Relaxed surfaces of Cs2ZnInBi2 (Ibam)

Miller indices refer to the conventional cell with roughly a = 7.0 Å, b = 17.5 Å, c = 7.3 Å. A slab's termination, or an adsorbate's site, needn't be the most stable one. Unless it was free, the lattice is the bulk crystal's, which may come from another functional.

A (010) slab (8 Bi, 8 Cs, 4 In and 4 Zn atoms), relaxed in r2SCAN+rVV10:
24
Lattice="7.3188 0 0 0 7.3086 0 0 0 30.6337" pbc="T T F"
Cs 3.659 1.858 8.204
Cs 0 5.45 8.204
Bi 0 1.671 9.516
Bi 3.659 5.638 9.516
Zn 1.83 0 11.039
Zn 5.489 0 11.039
In 1.83 3.654 11.056
In 5.489 3.654 11.056
Bi 3.659 1.662 12.573
Bi 0 5.646 12.573
Cs 0 1.866 13.911
Cs 3.659 5.443 13.911
Cs 3.659 1.788 16.723
Cs 0 5.52 16.723
Bi 0 1.992 18.061
Bi 3.659 5.317 18.061
In 1.83 0 19.578
In 5.489 0 19.578
Zn 1.83 3.654 19.594
Zn 5.489 3.654 19.594
Bi 3.659 1.983 21.117
Bi 0 5.325 21.117
Cs 0 1.796 22.43
Cs 3.659 5.512 22.43

A (110) slab (8 Bi, 8 Cs, 4 In and 4 Zn atoms), relaxed in r2SCAN+rVV10 with the first 11 atoms held:
24
Lattice="7.3188 0 0 -3.6594 9.2808 0 0 0 28.616" pbc="T T F"
Bi 0 8.458 11.858
Cs 0 0.49 12.186
Zn -1.83 6.403 12.783
Zn 1.83 6.403 12.783
Cs 3.659 3.035 13.379
Bi 0 4.349 13.708
Bi 3.659 7.151 14.908
Cs 0 8.295 15.632
In -1.83 4.964 16.142
In 1.83 4.964 16.142
Cs 0 1.633 16.651
Cs 3.659 1.503 8.207
Bi 0 0.26 8.412
In -1.691 7.508 9.378
In 1.691 7.508 9.378
Cs 0 4.105 9.879
Bi 3.659 5.478 10.625
Bi 3.659 2.861 17.623
Bi 0 5.754 18.56
Cs 3.659 6.854 19.169
Zn 1.444 3.461 19.285
Zn 5.874 3.461 19.285
Bi 0 1.67 20.624
Cs 3.659 0.568 20.753

A (350) slab (24 Bi, 24 Cs, 12 In and 12 Zn atoms), relaxed in r2SCAN+rVV10 with the first 27 atoms held:
72
Lattice="7.3188 0 0 -3.6594 31.4462 0 0 0 28.488" pbc="T T F"
Bi 0 11.271 12.156
Bi 0 17.857 12.367
Cs 3.659 5.649 12.483
Zn 1.83 9.067 12.62
Zn 5.489 9.067 12.62
Cs 3.659 12.484 12.757
Bi 0 0.276 12.874
Bi 0 6.862 13.085
Cs 0 25.96 13.398
In -1.83 29.323 13.612
In 1.83 29.323 13.612
Cs 3.659 1.24 13.825
Bi 3.659 20.338 14.138
Bi 3.659 26.923 14.35
Cs 0 14.715 14.466
Zn -1.83 18.133 14.603
Zn 1.83 18.133 14.603
Cs 0 21.551 14.74
Bi 3.659 9.343 14.856
Bi 3.659 15.928 15.068
Cs 0 3.58 15.381
In 1.83 6.943 15.594
In 5.489 6.943 15.594
Cs 0 10.306 15.808
Bi 0 29.404 16.121
Bi 3.659 4.544 16.332
Cs 3.659 23.782 16.449
Cs 0 19.46 8.295
Bi 3.659 24.619 8.295
Cs 0 25.651 8.316
Bi 3.659 13.256 9.068
Bi 3.659 20.121 9.178
Zn -2.242 22.546 9.15
Zn 2.242 22.546 9.15
Cs 0 14.347 9.344
Cs 0 7.657 9.36
In 1.763 10.988 9.543
In 5.556 10.988 9.543
Bi 3.659 2.078 9.998
Cs 0 3.125 10.264
Cs 3.659 28.204 10.292
Bi 3.659 8.704 10.38
Bi 0 22.663 10.848
Zn 2.17 0.071 10.952
Zn 5.148 0.071 10.952
Bi 0 29.148 11.094
Cs 3.659 16.74 11.299
In -1.839 20.215 11.675
In 1.839 20.215 11.675
Cs 3.659 23.719 12.241
Zn -1.817 27.121 16.634
Zn 1.817 27.121 16.634
Cs 3.659 30.662 16.811
Bi 0 18.541 16.898
Bi 0 24.922 16.94
In 1.94 16.271 17.695
In 5.379 16.271 17.695
Cs 3.659 12.873 17.814
Cs 3.659 19.677 17.884
Bi 0 7.069 18.09
Zn 1.476 4.695 18.248
Zn 5.843 4.695 18.248
Bi 0 14.034 18.171
Cs 3.659 1.674 18.921
Cs 3.659 7.835 18.937
Bi 3.659 27.509 18.853
Bi 0 2.696 19.231
In -1.688 25.231 19.623
In 1.688 25.231 19.623
Cs 0 28.613 19.862
Cs 0 21.767 20.062
Bi 3.659 23.048 20.147

A (130) slab (12 Bi, 12 Cs, 6 In and 6 Zn atoms), relaxed in r2SCAN+rVV10 with the first 14 atoms held:
36
Lattice="7.3188 0 0 -3.6594 13.8911 0 0 0 29.8732" pbc="T T F"
Cs 3.659 0.278 12.706
Cs 3.659 4.887 12.678
Bi 0 5.878 13.602
Zn -1.83 8.123 13.786
Zn 1.83 8.123 13.786
Bi 0 10.369 13.969
Cs 0 2.077 14.865
Cs 3.659 11.36 14.893
In 1.83 5.239 16.03
In 5.489 5.239 16.03
Bi 3.659 7.75 16.008
Bi 3.659 2.729 16.052
Cs 0 8.401 17.195
Cs 0 13.01 17.167
Cs 3.659 10.932 8.1
Bi 0 11.494 9.083
Bi 3.659 2.194 9.209
Zn -1.437 13.862 9.542
Zn 1.437 13.862 9.542
Cs 0 3.1 9.797
Cs 0 7.774 10.352
Bi 3.659 13.516 11.282
Bi 3.659 8.477 11.52
In -1.829 10.95 11.537
In 1.829 10.95 11.537
Bi 0 0.041 17.986
Zn 1.8 2.241 18.29
Zn 5.518 2.241 18.29
Bi 0 4.582 18.414
Cs 3.659 5.511 19.392
Cs 3.659 10.184 19.826
Bi 0 11.169 20.45
Bi 3.659 1.975 20.516
In -1.943 13.452 20.648
In 1.943 13.452 20.648
Cs 0 2.8 21.765

A (100) slab (12 Bi, 12 Cs, 6 In and 6 Zn atoms), relaxed in r2SCAN+rVV10:
36
Lattice="7.3188 0 0 0 17.0623 0 0 0 27.3428" pbc="T T F"
In 5.489 8.531 8.293
Zn 1.83 0 9.042
Cs 3.791 2.993 9.815
Cs 7.187 14.069 9.815
Bi 0.001 1.623 9.889
Cs 0.196 5.825 9.861
Cs 3.463 11.237 9.861
Bi 3.659 15.439 9.889
Bi 3.73 7.055 10.354
Bi 7.248 10.007 10.354
In 5.489 0 11.808
Zn 1.83 8.531 11.828
In 1.83 0 11.936
Zn 5.489 8.531 11.89
Cs 7.307 2.947 13.572
Cs 3.672 14.115 13.572
Bi 3.651 1.567 13.691
Bi 0.008 6.964 13.651
Bi 3.651 10.098 13.651
Bi 0.008 15.495 13.691
Cs 3.672 5.584 13.77
Cs 7.307 11.478 13.77
In 1.83 8.531 15.407
Zn 1.83 0 15.514
Zn 5.489 0 15.453
In 5.489 8.531 15.534
Bi 7.248 1.476 16.989
Bi 3.73 15.586 16.989
Cs 3.463 2.706 17.481
Cs 7.187 5.538 17.528
Bi 3.659 6.908 17.454
Bi 0.001 10.154 17.454
Cs 3.791 11.524 17.528
Cs 0.196 14.356 17.481
Zn 1.83 8.531 18.3
In 5.489 0 19.05

A (321) slab (20 Bi, 20 Cs, 10 In and 10 Zn atoms), relaxed in r2SCAN+rVV10 with the first 24 atoms held:
60
Lattice="9.9762 0 0 -0.7547 20.5023 0 0 0 28.4225" pbc="T T F"
Zn 3.943 9.245 12.1
In 8.554 19.496 12.1
Bi 2.626 15.025 12.345
Bi 7.868 4.829 12.652
Bi 1.361 10.444 12.663
Bi 6.603 0.248 12.97
Zn 5.286 6.029 13.215
In -0.08 16.28 13.215
Cs 6.126 16.901 13.539
Cs 1.481 6.665 13.626
Cs 0.456 2.176 13.92
Cs 5.032 12.443 14.007
Zn 6.628 2.812 14.331
In 1.262 13.063 14.331
Bi 5.31 8.592 14.576
Bi 4.046 4.012 14.894
Bi -0.178 18.899 14.883
Bi 8.533 14.318 15.201
In 2.605 9.847 15.446
Zn 7.216 20.098 15.446
Cs 8.811 10.468 15.77
Cs 4.166 0.232 15.857
Cs 7.717 6.01 16.238
Cs 2.386 16.246 16.151
Bi 2.548 17.785 8.404
Cs 6.211 19.641 8.856
Cs 4.716 14.726 9.029
Zn 0.323 18.883 9.333
Cs 0.388 4.744 9.365
In 6.493 5.276 9.917
Bi 0.551 0.923 10.211
Zn 1.277 16.325 10.185
Bi 5.072 11.154 10.375
Bi 8.515 16.895 10.53
In 7.67 2.295 10.849
Bi 3.928 6.623 10.867
Cs 8.888 13.056 11.106
Cs 3.994 2.705 11.314
Zn 2.923 12.281 11.357
Cs 7.597 8.617 11.462
Cs 2.551 19.061 12.171
Zn 8.512 17.051 16.696
Bi 8.02 2.24 16.787
In 4.172 6.678 16.778
Bi 2.752 12.425 16.932
Bi 5.869 18.131 17.02
Bi 1.361 8.068 17.404
In 5.318 3.342 17.528
Zn -0.436 14.042 18.04
Zn 0.996 10.791 18.311
Cs 6.074 14.42 18.422
Cs -0.105 20.41 18.415
Cs 1.629 4.367 18.546
Cs 5.074 9.802 18.705
In 6.864 0.259 18.892
Bi -0.065 16.597 19.014
Bi 8.771 11.835 19.343
Bi 4.177 1.573 19.483
In 7.206 17.878 19.832
Cs 3.443 18.351 20.442

A (321) slab (32 Bi, 32 Cs, 16 In and 16 Zn atoms), relaxed in r2SCAN+rVV10 with the first 24 atoms held:
96
Lattice="9.9762 0 0 -0.7547 20.5023 0 0 0 35.1156" pbc="T T F"
In 2.605 9.847 15.446
Zn 7.216 20.098 15.446
Cs 8.811 10.468 15.77
Cs 4.166 0.232 15.857
Cs 7.717 6.01 16.238
Cs 2.386 16.246 16.151
In 3.947 6.631 16.562
Zn 8.558 16.882 16.562
Bi 7.995 2.16 16.807
Bi 2.506 12.466 17.114
Bi 5.975 18.081 17.125
Bi 1.242 7.885 17.432
In 5.289 3.414 17.677
Zn -0.076 13.665 17.677
Cs 1.519 4.035 18.001
Cs 6.096 14.302 18.088
Cs 5.071 9.813 18.382
Cs -0.329 20.079 18.469
In 6.632 0.198 18.793
Zn 1.266 10.449 18.793
Bi -0.052 16.229 19.038
Bi 5.191 6.033 19.345
Bi 8.66 11.648 19.356
Bi 3.926 1.453 19.664
Bi 2.475 17.883 8.386
Cs 6.167 19.731 8.868
Cs 4.619 14.776 9.044
Zn 0.261 18.992 9.324
Cs 0.48 4.813 9.351
In 6.63 5.29 9.906
Zn 1.205 16.377 10.137
Bi 0.539 1.024 10.271
Bi 8.472 16.985 10.528
Bi 5.183 11.31 10.558
In 7.687 2.405 10.833
Bi 3.962 6.545 10.799
Cs 8.929 13.12 11.06
Cs 3.99 2.707 11.37
Cs 7.642 8.606 11.442
Zn 2.937 12.225 11.548
Zn 4.058 9.177 11.855
In 8.514 19.59 12.144
Cs 2.531 19.054 12.152
Bi 2.537 14.983 12.304
Bi 8.001 4.877 12.745
Bi 1.268 10.392 12.744
Bi 6.63 0.289 12.973
Zn 5.293 5.956 13.123
In -0.13 16.309 13.208
Cs 6.051 16.871 13.524
Cs 1.489 6.651 13.637
Cs 0.455 2.215 13.996
Zn 6.709 2.874 14.279
Cs 5.222 12.406 14.257
In 1.254 13.028 14.322
Bi 5.287 8.543 14.621
Bi 4.08 3.992 14.949
Bi -0.183 18.908 14.884
Bi 8.566 14.318 15.173
In 7.212 17.499 19.882
Zn 2.565 7.173 19.994
Cs 3.405 18.086 20.139
Cs 8.797 7.852 20.325
Cs 7.755 3.4 20.6
Cs 2.516 13.676 20.608
Zn 3.896 4.029 21.069
In 8.583 14.272 21.068
Bi 2.701 9.746 21.268
Bi 1.252 5.182 21.528
Bi 7.126 20.083 21.477
Bi 5.925 15.62 21.759
In 0.087 10.993 22.057
Zn 5.213 0.793 22.185
Cs 5.988 11.725 22.234
Cs 1.441 1.378 22.403
Cs -0.343 17.418 22.938
Cs 5.274 7.283 22.96
Zn 5.823 18.161 23.329
In 1.548 7.663 23.418
Bi 5.352 3.43 23.475
Bi 0.201 13.568 23.531
Bi 3.202 19.256 23.632
Bi 8.721 9.253 24.003
In 2.704 4.693 24.287
Zn 8.34 11.968 24.83
Cs 7.888 1.071 25.018
Cs 3.453 15.6 25.013
Cs 8.921 5.509 25.242
Cs 2.364 10.865 25.38
In 4.141 1.435 25.603
Zn 6.905 15.266 25.594
Bi 7.139 17.909 25.743
Bi 1.458 2.707 26.013
Bi 6.104 12.81 25.959
In 4.315 19.079 26.56
Cs 0.624 19.577 27.227

A (310) slab (20 Bi, 20 Cs, 10 In and 10 Zn atoms), relaxed in r2SCAN+rVV10 with the first 27 atoms held:
60
Lattice="7.3188 0 0 -3.6594 25.853 0 0 0 30.4433" pbc="T T F"
Bi 0 14.583 12.606
Bi 3.659 17.601 13.037
Cs 0 18.955 13.013
In 1.83 7.412 13.259
In 5.489 7.412 13.259
Cs 3.659 21.722 13.504
Bi 0 23.076 13.48
Bi 0 0.241 13.911
Cs 3.659 1.535 14.313
Zn -1.83 15.858 14.464
Zn 1.83 15.858 14.464
Cs 0 4.328 14.616
Bi 3.659 5.621 15.018
Bi 0 8.639 15.449
Cs 3.659 9.993 15.425
In -1.83 24.303 15.67
In 1.83 24.303 15.67
Cs 0 12.76 15.915
Bi 3.659 14.114 15.892
Bi 0 17.132 16.323
Cs 3.659 18.426 16.724
Zn 1.83 6.896 16.876
Zn 5.489 6.896 16.876
Cs 0 21.219 17.028
Bi 3.659 22.512 17.43
Cs 0 1.031 17.837
Bi 0 25.53 17.861
Cs 3.659 10.803 7.926
Bi 0 9.713 8.28
Cs 0 14.016 8.375
Bi 3.659 14.963 9.018
Zn 1.417 8.219 9.952
Zn 5.902 8.219 9.952
Cs 0 1.632 10.148
Bi 3.659 0.608 10.524
Cs 3.659 4.9 10.766
In -1.839 16.413 10.859
In 1.839 16.413 10.859
Bi 0 6.084 11.115
Bi 3.659 9.124 11.397
Cs 0 10.768 12.136
Cs 3.659 13.113 12.298
Zn -1.508 25.1 12.266
Zn 1.508 25.1 12.266
In -1.897 15.474 18.139
In 1.897 15.474 18.139
Cs 3.659 3.698 18.174
Bi 0 5.056 18.176
Bi 3.659 8.24 18.749
Cs 0 9.688 19.127
Zn -2.156 24.125 19.172
Zn 2.156 24.125 19.172
Bi 0 13.686 19.566
Cs 3.659 12.606 20.137
In 1.697 6.49 20.408
In 5.622 6.49 20.408
Bi 3.659 24.949 21.224
Cs 3.659 0.209 21.76
Bi 3.659 4.693 21.789
Cs 0 3.474 22.127

A (310) slab (32 Bi, 32 Cs, 16 In and 16 Zn atoms), relaxed in r2SCAN+rVV10 with the first 25 atoms held:
96
Lattice="7.3188 0 0 -3.6594 25.853 0 0 0 37.6785" pbc="T T F"
Bi 0 17.132 16.323
Cs 3.659 18.426 16.724
Zn 1.83 6.896 16.876
Zn 5.489 6.896 16.876
Cs 0 21.219 17.028
Bi 3.659 22.512 17.43
Cs 0 1.031 17.837
Bi 0 25.53 17.861
In -1.83 15.341 18.082
In 1.83 15.341 18.082
Cs 3.659 3.798 18.327
Bi 0 5.152 18.303
Bi 3.659 8.17 18.734
Cs 0 9.464 19.136
Zn -1.83 23.787 19.288
Zn 1.83 23.787 19.288
Cs 3.659 12.257 19.44
Bi 0 13.55 19.842
Cs 0 17.922 20.249
Bi 3.659 16.568 20.272
In 1.83 6.379 20.494
In 5.489 6.379 20.494
Cs 3.659 20.689 20.739
Bi 0 22.043 20.715
Bi 3.659 25.061 21.146
Cs 3.659 10.823 7.937
Bi 0 9.695 8.237
Cs 0 13.995 8.398
Bi 3.659 14.904 9.112
Zn 1.42 8.216 9.919
Zn 5.898 8.216 9.919
Cs 0 1.706 10.153
Bi 3.659 0.83 10.672
Cs 3.659 4.936 10.705
In -1.758 16.417 10.858
In 1.758 16.417 10.858
Bi 0 6.075 11.087
Bi 3.659 9.098 11.391
Cs 0 10.726 12.108
Zn -1.425 25.189 12.341
Zn 1.425 25.189 12.341
Cs 3.659 13.115 12.387
Bi 0 14.492 12.709
Bi 3.659 17.626 13.038
Cs 0 19.01 12.984
Cs 3.659 21.919 12.957
In 1.823 7.369 13.24
In 5.496 7.369 13.24
Bi 0 23.062 13.495
Bi 0 0.215 13.811
Zn -1.812 15.855 14.401
Zn 1.812 15.855 14.401
Cs 3.659 1.785 14.568
Cs 0 4.291 14.59
Bi 3.659 5.635 15.008
Bi 0 8.613 15.438
Cs 3.659 9.945 15.4
In -1.839 24.289 15.672
In 1.839 24.289 15.672
Cs 0 12.708 16.015
Bi 3.659 14.117 15.959
Cs 3.659 0.459 21.557
Cs 0 3.28 21.74
Zn -1.857 14.799 21.789
Zn 1.857 14.799 21.789
Bi 3.659 4.608 22.193
Bi 0 7.591 22.632
Cs 3.659 8.975 22.707
In -1.821 23.24 22.908
In 1.821 23.24 22.908
Cs 0 11.659 23.008
Bi 3.659 12.993 23.073
Bi 0 16.168 23.57
Cs 3.659 17.516 23.962
Zn 1.815 5.843 24.167
Zn 5.504 5.843 24.167
Bi 3.659 21.481 24.662
Cs 0 0.301 24.893
Cs 0 20.219 24.962
Bi 0 24.415 25.171
In -1.931 14.444 25.322
In 1.931 14.444 25.322
Cs 3.659 2.677 25.388
Bi 0 4.056 25.406
Bi 3.659 7.188 25.984
Cs 0 8.608 26.34
Zn -2.24 23.211 26.379
Zn 2.24 23.211 26.379
Bi 0 12.608 26.663
Cs 3.659 11.55 27.265
In 1.711 5.447 27.69
In 5.608 5.447 27.69
Bi 3.659 24.181 28.397
Bi 3.659 3.607 29.022
Cs 0 25.156 28.985
Cs 0 2.458 29.432

A (051) slab (16 Bi, 16 Cs, 8 In and 8 Zn atoms), relaxed in r2SCAN+rVV10 with the first 24 atoms held:
48
Lattice="7.3086 0 0 3.6543 20.1881 0 0 0 30.8448" pbc="T T F"
Bi 8.968 10.594 12.495
Cs 9.183 14.476 12.829
In 3.654 8.292 13.103
Zn 7.309 8.292 13.103
Cs 1.874 2.107 13.376
Bi 1.659 5.989 13.711
Bi 5.649 13.911 14.041
Cs 5.434 17.792 14.376
In 3.654 11.608 14.649
Zn 7.309 11.608 14.649
Cs 5.434 5.424 14.923
Bi 5.649 9.306 15.258
Bi 8.968 17.227 15.587
Cs 5.529 0.921 15.922
In 3.654 14.925 16.196
Zn 7.309 14.925 16.196
Cs 1.874 8.741 16.469
Bi 8.968 12.622 16.804
Bi 1.995 0.356 17.134
Cs 1.78 4.237 17.468
In 3.654 18.241 17.742
Zn 7.309 18.241 17.742
Cs 5.434 12.057 18.016
Bi 5.649 15.939 18.35
Cs 5.34 4.39 8.15
In 3.238 1.563 9.41
Bi 1.568 4.228 9.372
Cs 1.772 7.963 9.704
Zn 7.54 1.94 10.361
Bi 5.047 19.742 10.59
Bi 5.54 7.288 10.92
Cs 5.436 11.188 11.264
Cs 8.78 19.082 11.324
In 3.582 4.977 11.501
Zn 7.232 4.993 11.563
Bi 5.517 2.739 12.11
Bi 5.446 3.606 18.735
Zn 3.731 1.352 19.282
In 7.381 1.367 19.344
Cs 5.837 7.451 19.521
Cs 9.181 15.345 19.581
Bi 9.077 19.245 19.925
Bi 2.262 6.791 20.255
Zn 3.423 4.405 20.483
Cs 5.536 18.57 21.141
In 7.725 4.782 21.435
Bi 2.087 2.117 21.473
Cs 5.623 1.954 22.695

A (051) slab (24 Bi, 24 Cs, 12 In and 12 Zn atoms), relaxed in r2SCAN+rVV10 with the first 24 atoms held:
72
Lattice="7.3086 0 0 3.6543 20.1881 0 0 0 37.0304" pbc="T T F"
Bi 8.968 17.227 15.587
Cs 5.529 0.921 15.922
In 3.654 14.925 16.196
Zn 7.309 14.925 16.196
Cs 1.874 8.741 16.469
Bi 8.968 12.622 16.804
Bi 1.995 0.356 17.134
Cs 1.78 4.237 17.468
In 3.654 18.241 17.742
Zn 7.309 18.241 17.742
Cs 5.434 12.057 18.016
Bi 5.649 15.939 18.35
Bi 5.314 3.672 18.68
Cs 5.529 7.554 19.015
Zn 3.654 1.37 19.288
In 7.309 1.37 19.288
Cs 9.183 15.374 19.562
Bi 8.968 19.255 19.897
Bi 1.995 6.989 20.226
Cs 9.089 10.87 20.561
Zn 3.654 4.686 20.835
In 7.309 4.686 20.835
Cs 5.434 18.69 21.108
Bi 1.995 2.384 21.443
Cs 5.433 4.373 8.203
Bi 1.663 4.272 9.413
In 3.354 1.612 9.571
Cs 1.825 8.004 9.718
Zn 7.68 2.065 10.547
Bi 5.595 7.313 10.915
Bi 5.166 19.886 10.902
Cs 5.448 11.222 11.252
Cs 8.885 19.132 11.42
In 3.655 5.015 11.553
Zn 7.299 5.027 11.591
Bi 5.581 2.789 12.21
Bi 8.978 10.672 12.498
Cs 9.174 14.509 12.801
Zn 7.303 8.333 13.073
In 3.667 8.362 13.069
Cs 1.977 2.29 13.702
Bi 1.714 6.073 13.713
Bi 5.638 13.932 14.031
Cs 5.405 17.824 14.28
Zn 7.301 11.642 14.638
In 3.655 11.646 14.653
Cs 5.476 5.509 14.952
Bi 5.633 9.35 15.249
Bi 5.329 10.261 21.781
Cs 5.487 14.103 22.078
Zn 3.662 7.969 22.392
In 7.308 7.966 22.377
Cs 5.558 1.787 22.75
Bi 5.325 5.679 22.999
Bi 9.249 13.538 23.317
Cs 8.985 17.322 23.328
In 7.296 11.249 23.962
Zn 3.66 11.278 23.958
Cs 1.789 5.102 24.229
Bi 1.985 8.939 24.532
Bi 5.382 16.822 24.82
Zn 3.664 14.584 25.439
In 7.308 14.596 25.477
Cs 2.078 0.479 25.61
Cs 5.515 8.389 25.779
Bi 5.368 12.298 26.115
Bi 9.451 19.913 26.129
Zn 3.283 17.546 26.483
Cs 9.138 11.607 27.312
In 7.609 17.999 27.459
Bi 9.3 15.339 27.618
Cs 5.53 15.238 28.827

A (161) slab (20 Bi, 20 Cs, 10 In and 10 Zn atoms), relaxed in r2SCAN+rVV10 with the first 24 atoms held:
60
Lattice="10.3431 0 0 -0.0217 17.7055 0 0 0 30.3791" pbc="T T F"
Bi 6.581 0.503 13.174
Bi 1.172 0.294 13.288
In 1.287 3.399 13.321
Zn 6.459 3.399 13.321
Cs 3.892 15.223 13.289
Cs 8.997 15.165 13.321
In 3.877 1.133 14.567
Zn 9.048 1.133 14.567
Bi 3.992 4.237 14.599
Cs 1.251 7.014 14.598
Cs 6.489 7.072 14.566
Bi 8.926 4.029 14.714
Bi 1.395 13.676 15.666
Cs 3.833 10.633 15.813
Cs 9.071 10.692 15.781
Bi 6.33 13.468 15.78
Zn 1.273 16.573 15.812
In 6.445 16.573 15.812
Cs 1.324 2.541 17.058
Cs 6.429 2.482 17.09
Zn 3.862 14.307 17.058
In 9.034 14.307 17.058
Bi 9.149 17.411 17.091
Bi 3.74 17.203 17.205
Cs 9.068 6.241 8.081
Cs 3.907 6.637 8.179
Bi 6.64 9.411 8.338
Bi 1.199 9.317 8.359
Zn 9.11 9.545 9.532
In 3.848 10.491 9.623
Bi 1.416 4.995 10.689
Zn 1.385 7.903 10.702
Cs 3.869 2.008 10.812
Cs 9.067 2.01 10.784
Bi 6.345 4.85 10.784
In 6.422 7.897 10.832
Cs 1.228 11.442 11.916
Cs 6.494 11.48 11.944
In 9.061 5.634 12.033
Zn 3.857 5.724 12.079
Bi 9.089 8.673 12.226
Bi 3.787 8.545 12.29
Bi 6.535 9.16 18.089
Bi 1.233 9.033 18.153
Zn 6.464 11.981 18.3
In 1.261 12.072 18.346
Cs 3.827 6.225 18.435
Cs 9.093 6.263 18.463
In 3.899 9.809 19.547
Bi 3.977 12.855 19.595
Cs 1.255 15.695 19.595
Cs 6.453 15.698 19.567
Zn 8.937 9.802 19.677
Bi 8.905 12.71 19.69
In 6.474 7.215 20.756
Zn 1.212 8.16 20.848
Bi 3.681 8.295 22.041
Bi 9.123 8.389 22.021
Cs 6.415 11.069 22.2
Cs 1.253 11.465 22.298

A (120) slab (16 Bi, 16 Cs, 8 In and 8 Zn atoms), relaxed in r2SCAN+rVV10 with the first 24 atoms held:
48
Lattice="7.3188 0 0 0 22.4673 0 0 0 25.7522" pbc="T T F"
Bi 0 0.078 10.965
Cs 3.659 16.759 10.979
Cs 3.659 5.464 11.05
Bi 0 11.093 11.22
Zn 1.83 8.856 11.489
Zn 5.489 8.856 11.489
In 1.83 20.09 11.489
In 5.489 20.09 11.489
Bi 0 6.619 11.757
Cs 3.659 12.249 11.927
Cs 3.659 0.954 11.998
Bi 0 17.634 12.012
Bi 3.659 8.934 13.74
Cs 0 3.148 13.754
Cs 0 14.32 13.826
Bi 3.659 19.95 13.995
In 1.83 6.479 14.264
In 5.489 6.479 14.264
Zn 1.83 17.712 14.264
Zn 5.489 17.712 14.264
Bi 3.659 15.475 14.532
Cs 0 21.105 14.702
Bi 3.659 4.023 14.787
Cs 0 9.81 14.773
Cs 0 7.774 8.124
Cs 0 19.502 8.074
Bi 3.659 2.192 8.261
Bi 3.659 13.39 8.344
In 1.776 11.077 8.601
In 5.543 11.077 8.601
Cs 0 3.199 8.662
Cs 0 14.448 8.787
Zn 2.185 0.106 9.046
Zn 5.134 0.106 9.046
Bi 3.659 20.191 8.992
Bi 3.659 8.713 9.223
Bi 0 17.856 16.529
Zn 1.474 3.996 16.707
Zn 5.845 3.996 16.707
Bi 0 6.377 16.76
Cs 3.659 12.121 16.965
Cs 3.659 0.903 17.09
In 1.883 15.492 17.152
In 5.435 15.492 17.152
Bi 0 13.178 17.408
Bi 0 1.909 17.491
Cs 3.659 18.794 17.629
Cs 3.659 7.066 17.678
